Relaxed surfaces of Ca2La3N4 (C2/m)

Miller indices refer to the conventional cell with roughly a = 12.5 Å, b = 3.7 Å, c = 9.1 Å, beta = 122.2°. A slab's termination, or an adsorbate's site, needn't be the most stable one. Unless it was free, the lattice is the bulk crystal's, which may come from another functional.

A (001) slab (4 Ca, 6 La and 8 N atoms, net moment 1.1 μB), relaxed in r2SCAN:
18
Lattice="3.7238 0 0 -1.8619 6.2236 0 0 0 29.3328" pbc="T T F"
Ca 0 6.008 7.913
N 0 1.077 8.605
La 1.862 2.867 9.161
N 0 4.497 9.982
La 0 0.141 10.82
N 1.862 1.874 11.383
La 0 3.538 12.261
N 1.862 5.143 13.131
Ca 1.862 0.413 13.848
Ca 1.862 4.44 15.485
N 0 5.933 16.202
La 0 1.314 17.071
N 1.862 2.978 17.95
La 0 4.712 18.513
N 0 0.355 19.351
La 1.862 1.986 20.172
N 0 3.776 20.728
Ca 1.862 5.068 21.42

A (101) slab (10 Ca, 15 La and 20 N atoms), relaxed in r2SCAN:
45
Lattice="3.7238 0 0 0 18.9443 0 0 0 26.0006" pbc="T T F"
Ca 1.862 6.192 7.892
La 1.862 9.587 7.912
La 1.862 16.929 7.862
Ca 1.862 1.3 8.024
N 0 7.717 8.015
La 1.862 13.321 8.025
N 0 15.159 8.141
N 0 11.419 8.205
N 0 18.671 8.158
N 1.862 9.467 10.329
N 1.862 1.914 10.4
La 0 3.764 10.373
La 0 7.657 10.431
N 1.862 13.218 10.437
Ca 0 0.247 10.485
N 1.862 5.634 10.458
La 0 11.38 10.511
Ca 0 14.886 10.508
N 0 3.782 12.82
La 1.862 5.66 12.883
Ca 1.862 13.622 12.938
La 1.862 1.894 13
N 0 7.503 13.024
N 0 15.231 12.977
Ca 1.862 9.111 13.063
La 1.862 17.073 13.117
N 0 0.007 13.181
Ca 0 3.542 15.515
Ca 0 7.847 15.493
La 0 11.353 15.489
N 1.862 17.099 15.542
La 0 0.025 15.628
N 1.862 1.875 15.601
N 1.862 9.515 15.564
La 0 15.076 15.569
N 1.862 13.266 15.672
N 0 4.062 17.842
N 0 11.314 17.795
N 0 7.574 17.86
Ca 1.862 2.488 17.977
La 1.862 9.412 17.976
N 0 15.016 17.985
La 1.862 5.804 18.139
La 1.862 13.146 18.089
Ca 1.862 16.541 18.109

A (31-2) slab (8 Ca, 12 La and 16 N atoms, net moment 1.9 μB), relaxed in r2SCAN:
36
Lattice="8.0591 0 0 -0.2318 8.3594 0 0 0 24.079" pbc="T T F"
Ca 2.963 7.038 7.814
La 0.001 0.026 8.083
La 1.479 3.316 8.123
La 6.381 5.081 8.13
N 2.369 0.88 8.196
N 0.569 5.862 8.249
Ca 4.835 1.446 8.272
N 7.317 2.54 8.287
N 5.344 7.452 8.313
Ca 2.378 1.036 10.507
N 6.369 5.055 10.532
N 7.715 8.331 10.539
N 1.589 3.408 10.567
La 7.186 2.464 10.699
La 0.677 5.87 10.687
La 5.42 7.494 10.687
N 4.812 1.649 10.753
Ca 3.985 3.895 10.927
Ca 1.493 3.499 13.152
N 0.666 5.744 13.326
La 4.801 1.523 13.392
La 6.352 4.929 13.38
La -0.174 8.259 13.392
N 7.168 2.338 13.547
N 3.89 3.985 13.512
N 5.591 7.422 13.54
Ca 3.101 6.357 13.572
N 4.909 1.531 15.83
N 6.22 4.853 15.792
Ca 0.643 5.947 15.807
N -0.098 8.3 15.766
La 7.156 2.312 15.949
N 3.109 6.513 15.883
La 3.999 4.077 15.956
La 5.477 7.367 15.996
Ca 2.515 0.355 16.265

A (201) slab (6 Ca, 9 La and 12 N atoms, net moment 2.7 μB), relaxed in r2SCAN:
27
Lattice="3.7238 0 0 1.8619 13.5014 0 0 0 25.4025" pbc="T T F"
Ca 1.862 10.146 7.954
La 1.862 6.862 8.443
N 3.724 8.658 8.376
N 3.724 5.196 9.011
La 1.862 3.326 9.226
N 3.724 1.529 9.769
La 3.724 13.146 9.822
N 1.862 11.294 10.114
Ca 3.724 9.66 10.533
Ca 3.724 5.326 11.379
N 1.862 3.689 11.606
La 3.724 1.9 12.027
N 3.724 13.491 12.226
La 1.862 11.686 12.701
N 3.724 9.881 13.177
La 1.862 7.97 13.376
N 3.724 6.181 13.797
Ca 1.862 4.544 14.024
Ca 1.862 0.21 14.869
N 1.862 12.078 15.288
N 1.862 8.341 15.633
La 3.724 10.225 15.58
La 3.724 6.543 16.177
N 1.862 4.674 16.391
N 1.862 1.212 17.027
La 3.724 3.008 16.96
Ca 1.862 13.225 17.449
